Relaxed point defects in Ba3NbO6 (P1)

Each is one defect in a periodic cell, named by the atoms that it adds and removes. Nearby atoms may have rearranged, and its site needn't be the most stable one. Unless it was free, the lattice is the bulk crystal's, which may come from another functional.

One O vacancy (Ba18Nb6O35, net moment 2 μB), relaxed in r2SCAN:
59
Lattice="6.004 7.1888 5.3562 3.2583 -8.911 5.3392 9.4636 -16.1044 0.0043" pbc="T T T"
O 7.794 -13.099 0.263
O 4.812 -7.918 0.301
Ba 3.268 -5.499 0.469
O 1.769 -1.437 0.554
Ba 6.359 -6.97 2.508
Ba 9.591 -12.894 2.784
O 4.452 -4.898 2.921
O 11.086 -20.614 3.013
O 7.666 -4.556 3.028
O 10.761 -15.305 3.103
O 9.107 -6.975 3.123
O 4.641 0.935 3.141
O 9.299 -17.749 3.216
O 7.913 -15.288 3.198
Ba 2.693 -1.949 3.249
O 12.316 -12.425 3.251
O 5.453 -1.83 3.541
O 10.281 -10.612 3.92
Nb 12.294 -10.618 3.933
Nb 6.071 -0.119 3.996
Nb 9.172 -5.292 4.057
O 6.908 -9.236 4.236
Nb 3.038 -5.386 4.221
Nb 9.378 -16.118 4.31
Nb 5.988 -10.972 4.324
O 7.504 -12.033 4.687
Ba 12.311 -14.456 5.139
O 7.603 -0.51 5.117
O 12.651 -19.74 5.208
O 12.237 -8.965 5.217
Ba 6.004 -3.953 5.15
O 10.551 -6.115 5.307
O 10.918 -16.925 5.415
O 9.554 -14.405 5.432
Ba 9.515 -8.568 5.363
O 4.37 -6.221 5.47
O 7.733 -6.055 5.475
O 8.7 -3.987 5.583
Ba 14.82 -8.582 5.722
O 5.551 1.233 5.706
O 14.271 -16.139 5.847
O 12.249 -11.26 5.97
Ba 6.121 -7.836 6.437
Ba 15.381 -12.237 6.474
Ba 9.53 -12.133 6.603
Ba 12.853 -18.026 7.074
Ba 8.848 -1.906 7.119
Ba 12.071 -6.632 7.383
O 15.554 -18.45 7.678
O 10.477 -8.708 7.855
O 11.409 -3.754 7.855
Ba 8.834 -5.443 7.96
Ba 15.51 -15.678 8.45
O 13.778 -13.176 8.559
Ba 12.522 -10.527 8.576
O 8.66 0.042 8.716
O 8.093 -3.377 9.367
O 10.87 -5.555 9.831
Ba 15.472 -12.471 10.591

One interstitial H atom (Ba6HNb2O12, net moment 1 μB), relaxed in r2SCAN with the lattice free:
21
Lattice="2.9266 1.7352 5.4589 9.0406 5.3238 -0.2648 -12.1582 -0.0484 0.26" pbc="T T T"
Ba -0.174 0.111 0.042
O 4.96 3.433 0.282
O -1.148 3.156 0.664
Ba 2.963 2.012 1.541
Ba -3.303 1.888 1.56
H 2.623 6.064 2.374
O -5.452 0.838 2.543
O 0.851 0.803 2.534
Ba -0.11 3.696 3.104
Ba 5.831 3.651 3.081
O 7.148 6.001 3.084
O -3.661 3.595 3.504
O 1.19 6.093 3.506
O 2.536 3.67 3.613
Nb 8.934 5.457 3.78
Nb 2.731 5.396 4.602
O -1.576 4.773 4.952
O 4.561 4.883 5.046
O -0.021 1.837 5.128
Ba -3.107 1.844 5.361
O -5.868 1.92 5.385

One Nb vacancy (Ba18Nb5O36, net moment 1 μB), relaxed in r2SCAN:
59
Lattice="6.004 7.1888 5.3562 3.2583 -8.911 5.3392 9.4636 -16.1044 0.0043" pbc="T T T"
O 7.652 -13.178 0.332
O 4.811 -7.824 0.296
Ba 3.369 -5.471 0.557
Ba 6.463 -6.757 2.371
Ba 9.474 -12.748 2.604
O 6.78 -9.731 2.763
O 12.244 -12.28 2.927
O 10.635 -15.178 2.983
O 4.275 -4.645 3.052
O 4.768 1.067 3.062
O 10.897 -20.498 3.208
O 9.268 -17.685 3.178
O 7.849 -15.21 3.241
O 5.529 -9.879 3.213
O 9.153 -6.934 3.188
O 7.607 -4.436 3.154
Ba 12.09 -18.167 3.376
O 5.041 -8.764 3.826
Nb 12.23 -10.6 4.042
O 10.205 -10.641 4.062
Nb 9.046 -5.241 4.231
Nb 5.937 -0.039 4.217
Nb 12.398 -21.42 4.303
Nb 9.343 -16.03 4.257
O 5.076 -1.667 4.393
Ba 12.263 -14.24 4.897
O 12.159 -8.831 5.078
O 7.664 -0.167 5.125
O 10.941 -16.661 5.347
Ba 9.384 -8.562 5.33
Ba 12.149 -3.636 5.336
O 9.411 -14.228 5.392
O 7.637 -6.211 5.374
Ba 5.97 -4.058 5.377
O 12.418 -19.779 5.479
O 4.247 -6.213 5.493
O 8.836 -3.669 5.511
Ba 14.787 -8.512 5.61
O 10.407 -5.972 5.564
O 14.593 -15.265 5.794
O 12.311 -11.687 5.765
O 6.002 -10.737 6.013
O 7.298 -10.423 5.98
Ba 6.074 -7.835 6.433
Ba 14.957 -12.376 6.632
Ba 9.77 -11.911 6.662
Ba 13.118 -17.685 6.815
Ba 11.929 -7.254 7.176
Ba 8.643 -1.759 7.176
O 15.515 -18.406 7.682
Ba 8.677 -5.351 7.76
O 10.244 -9.372 7.854
Ba 15.384 -15.628 8.606
O 13.762 -13.246 8.649
O 8.539 0.228 8.685
Ba 12.455 -10.643 8.861
O 11.348 -5.526 9.189
O 8.056 -3.352 9.407
O 10.394 -6.085 9.936
